Relaxed structures from a DFT study of SiMe3(OEt) adsorbed on TiN(111), with a full layer of O in the places of the next N

They can include metastable forms and reference structures, such as a clean host or a free molecule. Learned potentials proposed many of the starting structures, and made any amorphous part.

A slab (N36O24Ti48), relaxed in vdW-DF2 with the first 48 atoms held:
108
Lattice="10.6041 0 0 -5.3021 9.1834 0 0 0 33.8184" pbc="T T F"
O 1.768 0 5.124
O 7.069 0 5.124
O -0.883 1.531 5.124
O 4.418 1.531 5.124
O 1.768 3.061 5.124
O 7.069 3.061 5.124
O -0.883 4.592 5.124
O 4.418 4.592 5.124
O -3.535 6.122 5.124
O 1.768 6.122 5.124
O -0.883 7.653 5.124
O 4.418 7.653 5.124
Ti 3.534 0 6.098
Ti 8.837 0 6.098
Ti 0.883 1.531 6.098
Ti 6.186 1.531 6.098
Ti -1.768 3.061 6.098
Ti 3.534 3.061 6.098
Ti 0.883 4.592 6.098
Ti 6.186 4.592 6.098
Ti -1.768 6.122 6.098
Ti 3.534 6.122 6.098
Ti -4.418 7.653 6.098
Ti 0.883 7.653 6.098
N 0 0 7.348
N 5.302 0 7.348
N 2.651 1.531 7.348
N 7.953 1.531 7.348
N 0 3.061 7.348
N 5.302 3.061 7.348
N -2.651 4.592 7.348
N 2.651 4.592 7.348
N 0 6.122 7.348
N 5.302 6.122 7.348
N -2.651 7.653 7.348
N 2.651 7.653 7.348
Ti 1.768 0 8.597
Ti 7.069 0 8.597
Ti -0.883 1.531 8.597
Ti 4.418 1.531 8.597
Ti 1.768 3.061 8.597
Ti 7.069 3.061 8.597
Ti -0.883 4.592 8.597
Ti 4.418 4.592 8.597
Ti -3.535 6.122 8.597
Ti 1.768 6.122 8.597
Ti -0.883 7.653 8.597
Ti 4.418 7.653 8.597
N 0.872 1.532 9.827
N 6.186 1.532 9.836
N -1.76 6.135 9.827
N 3.542 6.113 9.828
N 3.539 0.003 9.851
N 8.834 0.004 9.85
N 3.539 3.061 9.851
N 8.833 3.059 9.851
N 0.885 4.593 9.858
N 6.185 4.588 9.851
N -4.418 7.654 9.858
N 0.884 7.658 9.851
Ti -0.007 0.034 11.096
Ti 2.596 1.531 11.057
Ti -0.01 3.032 11.09
Ti -2.62 4.645 11.058
Ti 2.684 4.602 11.096
Ti -0.021 6.149 11.091
Ti 5.282 6.1 11.09
Ti -2.618 7.648 11.091
Ti 2.679 7.605 11.057
Ti 5.338 0.063 11.154
Ti 7.886 1.534 11.15
Ti 5.338 3.005 11.15
N 1.761 0.012 12.349
N -0.877 1.533 12.35
N 4.366 1.534 12.306
N 7.097 3.11 12.307
N -0.888 4.606 12.347
N 4.417 4.599 12.35
N -3.52 6.125 12.347
N 1.781 6.123 12.349
N 1.796 9.139 12.306
N 1.759 3.051 12.351
N 4.414 7.641 12.351
N -0.885 7.651 12.351
Ti 3.572 0.039 13.526
Ti 8.792 0.022 13.528
Ti 3.576 3.034 13.528
Ti 8.793 3.053 13.526
Ti 6.2 4.55 13.526
Ti 0.899 7.705 13.527
Ti 0.895 4.601 13.617
Ti -4.416 7.667 13.617
Ti 0.901 1.544 13.792
Ti -1.77 6.118 13.795
Ti 3.538 6.144 13.792
O 0.02 0.009 14.556
O 2.643 1.531 14.58
O 0.018 3.059 14.557
O -2.644 4.604 14.578
O 2.649 4.614 14.556
O -0.015 6.109 14.559
O 5.291 6.137 14.557
O -2.655 7.633 14.558
O 2.656 7.646 14.58
O 7.99 1.533 14.73
O 5.285 3.095 14.73
O -0.016 9.157 14.729
Ti 6.188 1.534 15.142
